Relaxed structures from a DFT study of an O vacancy near the interface of amorphous Al2O3 on SnO(001)

They can include metastable forms and reference structures, such as a clean host or a free molecule. Learned potentials proposed many of the starting structures, and made any amorphous part.

A reaction's end (Al50HO122Sn48, charge +1), relaxed in HSE06+D3(BJ):
221
Lattice="10.7281 0 0 0 10.7281 0 0 0 28.4067" pbc="T T T"
Sn 7.144 1.998 1.727
Sn 4.58 4.68 1.715
Sn 9.99 4.769 1.705
Sn 7.179 7.402 1.704
Sn 9.729 10.154 1.739
Sn 1.794 2.089 1.775
Sn 1.825 7.523 1.898
Sn 4.307 10.056 1.9
O 8.607 3.389 2.752
O 3.255 6.116 2.8
O 8.635 6.076 2.833
O 5.714 8.676 2.846
O 5.685 0.625 2.874
O 0.343 0.798 2.871
O 3.245 3.414 2.94
O 5.949 5.993 2.883
O 0.597 6.175 2.945
O 8.41 8.757 2.925
O 0.357 8.855 2.901
O 3.006 0.734 3.019
O 8.367 0.726 3.002
O 5.926 3.305 2.957
O 0.55 3.48 2.99
O 3.036 8.76 3.169
Sn 9.818 2.107 4.037
Sn 7.293 4.692 3.989
Sn 9.828 7.442 4.037
Sn 4.493 2.046 4.085
Sn 1.914 4.77 4.06
Sn 4.541 7.333 4.066
Sn 7.07 10.062 4.053
Sn 1.643 10.175 4.133
Sn 4.627 4.66 6.549
Sn 9.988 4.674 6.543
Sn 7.24 7.337 6.547
Sn 1.829 2.008 6.557
Sn 7.195 1.969 6.55
Sn 1.875 7.373 6.552
Sn 4.441 10.024 6.555
Sn 9.8 10.035 6.556
O 8.626 3.312 7.633
O 5.816 8.669 7.643
O 5.773 0.618 7.673
O 8.454 0.634 7.749
O 0.413 0.662 7.658
O 3.089 0.655 7.725
O 3.259 3.335 7.661
O 0.622 6.026 7.721
O 3.298 6.019 7.654
O 5.982 5.985 7.73
O 8.66 5.998 7.67
O 0.444 8.711 7.658
O 0.57 3.344 7.762
O 5.942 3.304 7.752
O 3.138 8.694 7.775
O 8.499 8.672 7.753
Sn 4.518 1.975 8.829
Sn 9.879 1.982 8.823
Sn 7.317 4.646 8.823
Sn 1.949 4.679 8.823
Sn 4.567 7.337 8.825
Sn 9.927 7.342 8.829
Sn 1.765 10.039 8.829
Sn 7.127 10.008 8.833
Sn 1.873 1.893 11.281
Sn 7.22 1.905 11.342
Sn 10.041 4.519 11.291
Sn 4.723 4.608 11.293
Sn 1.995 7.28 11.286
Sn 7.274 7.299 11.345
Sn 4.494 9.993 11.336
Sn 9.829 9.972 11.331
O 3.327 3.251 12.311
O 0.428 0.545 12.429
O 8.674 3.218 12.419
O 3.395 5.949 12.415
O 8.763 5.903 12.432
O 0.495 8.586 12.411
O 5.887 8.656 12.438
O 8.459 0.522 12.52
O 3.103 0.591 12.511
O 5.793 0.597 12.493
O 0.633 3.221 12.52
O 5.995 3.289 12.55
O 0.718 5.918 12.459
O 6.075 5.969 12.546
O 3.194 8.628 12.532
O 8.575 8.551 12.646
Sn 10.027 7.218 13.421
Sn 2.063 4.537 13.542
Sn 9.933 1.907 13.643
Sn 4.529 1.955 13.649
Sn 7.373 4.572 13.647
Sn 4.619 7.284 13.631
Sn 1.805 9.977 13.618
Sn 7.144 9.977 13.664
O 10.626 4.662 15.664
Al 10.576 6.622 15.978
O 1.699 6.303 16.24
H 3.127 8.837 16.483
Al 1.433 4.581 16.649
O 0.261 8.242 16.772
O 8.998 6.091 16.91
Al 9.567 4.403 17.055
O 2.633 3.573 17.236
Al 2.21 7.637 17.248
O 8.911 0.01 17.322
O 3.455 0.8 17.264
O 0.577 1.658 17.284
O 8.671 2.965 17.534
Al 3.866 9.95 17.591
Al 2.244 1.962 17.697
O 5.846 3.937 17.666
Al 9.874 9.245 17.668
Al 9.726 1.504 17.865
O 8.264 8.515 17.949
O 5.581 9.423 17.951
O 0.242 4.705 18.115
Al 7.334 10.191 18.156
Al 7.026 2.889 18.335
Al 8.253 6.814 18.33
O 3.917 7.115 18.287
O 6.689 1.178 18.675
O 6.556 6.567 18.692
O 1.552 7.106 18.799
Al 5.407 7.889 18.874
O 2.757 9.539 18.938
Al 5.822 4.961 19.044
O 10.6 9.393 19.293
Al 0.359 5.875 19.444
O 9.53 1.219 19.582
O 2.234 1.82 19.593
Al 3.108 6.225 19.639
O 9.317 6.197 19.602
O 7.113 3.998 19.813
Al 1.4 8.556 19.985
O 7.603 10.066 19.953
Al 2.833 0.201 20.073
O 1.836 5.015 20.208
O 4.515 5.26 20.234
Al 6.366 0.722 20.44
Al 9.418 10.034 20.485
O 4.477 0.526 20.643
O 5.592 8.339 20.613
Al 2.054 3.26 20.677
O 0.411 7.245 20.869
O 2.913 7.401 20.993
Al 9.943 1.968 21.063
O 1.812 9.909 21.166
O 8.821 8.43 21.339
O 6.198 2.24 21.375
Al 9.316 6.65 21.39
O 0.56 2.98 21.5
Al 7.115 8.955 21.508
O 3.558 3.172 21.629
Al 7.219 3.811 21.602
O 10 0.351 21.824
O 8.816 3.086 21.822
Al 4.581 1.78 21.94
O 7.781 5.748 21.89
Al 4.398 7.898 21.874
Al 4.263 4.822 22.119
Al 1.389 6.343 22.096
O 6.76 10.628 22.074
O 10.497 5.494 22.325
O 4.906 6.433 22.627
Al 2.026 9.362 22.821
Al 10.06 3.831 22.924
O 5.912 4.265 22.939
O 2.584 5.229 22.859
O 3.794 9.162 22.952
Al 6.624 6.288 23.108
O 6.742 8.182 23.051
O 1.438 7.738 23.264
O 4.296 1.054 23.507
Al 10.43 0.509 23.555
Al 7.291 0.556 23.588
O 1.285 10.535 23.84
O 10.47 2.24 23.86
O 7.198 2.221 24.071
O 8.85 10.626 24.077
O 9.034 4.323 24.31
Al 4.591 9.908 24.356
Al 5.764 3.283 24.641
O 3.913 3.595 24.604
Al 2.594 4.762 24.596
O 7.052 6.567 24.798
O 6.328 10.336 24.787
Al 6.837 8.373 24.872
Al 1.382 7.358 24.979
Al 3.646 1.76 25.068
O 0.992 4.245 25.124
O 5.051 8.341 25.237
Al 8.291 2.923 25.399
O 2.828 6.353 25.411
O 10.59 6.649 25.449
Al 0.418 2.495 25.52
O 3.524 10.566 25.605
O 2.009 1.773 25.676
Al 9.995 4.962 25.669
O 5.212 1.973 25.847
O 6.887 3.968 25.847
O 1.376 8.841 25.813
Al 1.602 10.664 25.808
O 10.595 0.514 25.884
Al 8.995 10.528 25.863
O 8.383 8.791 25.974
Al 6.979 5.649 26.309
Al 4.244 7.155 26.305
Al 6.232 0.685 26.397
O 7.934 1.128 26.363
O 9.778 3.251 26.398
Al 9.509 7.486 26.651
O 8.683 5.906 26.81
O 5.479 6.171 26.966
O 3.354 8.194 27.431
Al 3.802 9.948 27.398
O 5.45 10.442 27.547
Al 1.52 8.636 27.625
O 2.049 10.362 27.663
O 10.593 8.095 27.849

A reaction's end (Al50HO122Sn48, charge +1), relaxed in HSE06+D3(BJ):
221
Lattice="10.7281 0 0 0 10.7281 0 0 0 28.4067" pbc="T T T"
Sn 7.109 1.964 1.722
Sn 4.548 4.641 1.709
Sn 9.956 4.734 1.695
Sn 7.157 7.372 1.697
Sn 9.704 10.122 1.722
Sn 1.763 2.054 1.76
Sn 1.817 7.485 1.885
Sn 4.295 10.018 1.906
O 8.567 3.359 2.748
O 8.609 6.045 2.832
O 3.233 6.072 2.807
O 5.662 0.591 2.884
O 0.314 0.764 2.862
O 3.206 3.375 2.934
O 5.923 5.958 2.868
O 0.574 6.143 2.927
O 5.702 8.639 2.853
O 8.398 8.728 2.917
O 0.344 8.822 2.877
O 2.979 0.696 3.005
O 8.339 0.696 2.994
O 5.885 3.271 2.953
O 0.511 3.447 2.979
O 3.024 8.722 3.171
Sn 9.786 2.073 4.025
Sn 1.879 4.732 4.05
Sn 7.261 4.659 3.979
Sn 9.812 7.412 4.02
Sn 4.456 2.01 4.079
Sn 4.52 7.293 4.064
Sn 7.055 10.029 4.051
Sn 1.617 10.139 4.117
Sn 7.153 1.929 6.525
Sn 1.79 1.969 6.532
Sn 4.576 4.612 6.526
Sn 9.939 4.639 6.519
Sn 1.827 7.332 6.527
Sn 7.193 7.296 6.523
Sn 4.401 9.977 6.531
Sn 9.761 9.999 6.53
O 0.376 0.626 7.634
O 5.736 0.571 7.646
O 8.579 3.276 7.615
O 3.243 5.971 7.629
O 5.77 8.621 7.629
O 0.399 8.674 7.638
O 3.051 0.609 7.699
O 8.416 0.598 7.726
O 0.524 3.308 7.733
O 3.213 3.289 7.652
O 5.896 3.256 7.729
O 5.928 5.939 7.701
O 0.568 5.992 7.699
O 8.606 5.96 7.65
O 8.454 8.637 7.726
O 3.093 8.649 7.754
Sn 4.477 1.925 8.805
Sn 9.837 1.944 8.794
Sn 1.897 4.639 8.798
Sn 7.264 4.604 8.797
Sn 4.515 7.288 8.798
Sn 9.876 7.307 8.803
Sn 1.722 9.999 8.802
Sn 7.085 9.967 8.807
Sn 1.82 1.846 11.248
Sn 9.971 4.48 11.241
Sn 1.917 7.242 11.248
Sn 7.176 1.859 11.304
Sn 4.654 4.553 11.264
Sn 7.18 7.247 11.287
Sn 4.428 9.924 11.3
Sn 9.773 9.944 11.281
O 3.28 3.192 12.327
O 0.383 0.52 12.374
O 5.742 0.538 12.437
O 8.621 3.183 12.39
O 0.627 5.887 12.412
O 3.303 5.893 12.366
O 8.67 5.864 12.363
O 0.412 8.556 12.379
O 5.804 8.594 12.411
O 3.061 0.538 12.482
O 8.412 0.485 12.489
O 0.581 3.193 12.467
O 5.934 3.213 12.53
O 5.988 5.899 12.489
O 3.111 8.576 12.514
O 8.488 8.514 12.572
Sn 9.925 7.181 13.356
Sn 1.983 4.508 13.497
Sn 4.488 1.882 13.584
Sn 9.886 1.872 13.605
Sn 7.308 4.534 13.607
Sn 4.536 7.226 13.61
Sn 1.738 9.929 13.589
Sn 7.088 9.92 13.618
O 10.505 4.598 15.633
Al 10.415 6.567 15.902
O 1.529 6.318 16.115
Al 1.382 4.58 16.521
H 4.023 1.192 16.555
O 0.071 8.238 16.671
O 8.942 6.06 16.927
O 2.509 3.404 16.97
Al 1.919 7.819 16.971
Al 9.548 4.394 17.101
O 3.444 0.709 17.161
O 8.805 0.029 17.325
O 0.515 1.44 17.35
Al 3.718 9.62 17.479
O 8.647 2.971 17.589
Al 2.119 1.917 17.716
Al 9.802 9.285 17.655
O 5.784 3.959 17.755
Al 9.644 1.48 17.902
O 8.237 8.522 17.986
O 5.565 9.421 17.974
O 0.291 4.715 18.062
Al 7.262 10.204 18.189
Al 6.994 2.931 18.412
Al 8.318 6.827 18.381
O 4.192 6.984 18.455
O 6.652 1.213 18.721
O 1.637 7.193 18.684
O 6.686 6.581 18.859
Al 5.54 7.915 18.968
O 2.788 9.67 18.998
Al 5.813 5.04 19.105
O 10.606 9.433 19.247
Al 0.47 5.934 19.37
O 9.499 1.231 19.622
O 2.325 1.862 19.552
O 9.424 6.197 19.594
Al 3.206 6.261 19.67
O 7.132 4.039 19.848
Al 1.449 8.622 19.918
O 7.613 10.095 19.977
O 1.911 5.038 20.132
Al 2.9 0.248 20.156
O 4.556 5.229 20.366
Al 6.399 0.752 20.498
Al 9.449 10.076 20.48
O 4.522 0.573 20.731
Al 2.119 3.308 20.678
O 5.658 8.392 20.702
O 0.499 7.281 20.817
O 2.963 7.415 21.034
Al 9.968 2.005 21.08
O 1.828 9.948 21.189
O 8.885 8.457 21.327
O 6.25 2.278 21.427
Al 9.391 6.673 21.374
O 0.607 3.008 21.452
Al 7.261 3.86 21.63
Al 7.184 8.991 21.556
O 3.572 3.183 21.695
O 10.043 0.384 21.835
O 8.864 3.135 21.848
O 7.847 5.788 21.917
Al 4.439 7.922 21.92
Al 4.637 1.833 22.007
Al 1.457 6.417 22.089
O 6.833 10.667 22.12
Al 4.317 4.855 22.177
O 10.57 5.546 22.329
O 4.968 6.478 22.703
Al 2.062 9.405 22.838
Al 10.108 3.889 22.939
O 2.624 5.275 22.872
O 5.968 4.298 22.985
O 3.831 9.2 22.987
Al 6.699 6.34 23.146
O 6.849 8.224 23.105
O 1.462 7.788 23.276
Al 7.346 0.6 23.633
Al 10.484 0.56 23.558
O 4.361 1.089 23.564
O 10.549 2.294 23.859
O 1.335 10.584 23.865
O 7.252 2.264 24.116
O 8.914 10.685 24.114
O 9.088 4.367 24.334
Al 4.64 9.955 24.386
O 3.963 3.643 24.631
Al 2.638 4.807 24.611
Al 5.819 3.332 24.68
O 7.109 6.609 24.845
O 6.381 10.382 24.83
Al 6.897 8.418 24.914
Al 1.423 7.402 24.989
Al 3.702 1.806 25.112
O 1.043 4.29 25.155
O 5.106 8.386 25.266
Al 8.34 2.969 25.435
O 2.873 6.402 25.419
Al 0.471 2.536 25.537
O 10.636 6.692 25.473
O 3.573 10.605 25.641
O 2.064 1.819 25.708
Al 10.049 5.004 25.693
O 1.414 8.885 25.826
Al 1.651 10.71 25.831
O 10.651 0.575 25.922
O 5.264 2.025 25.895
O 6.942 4.013 25.89
Al 9.055 10.581 25.898
O 8.44 8.841 26.01
Al 4.291 7.192 26.318
Al 6.282 0.729 26.438
O 7.986 1.171 26.406
O 9.832 3.291 26.42
Al 7.029 5.692 26.35
Al 9.558 7.528 26.675
O 8.736 5.948 26.847
O 5.519 6.207 26.995
O 3.394 8.226 27.445
Al 3.848 9.98 27.421
Al 1.567 8.67 27.631
O 5.492 10.486 27.586
O 2.092 10.393 27.69
O 10.642 8.134 27.876
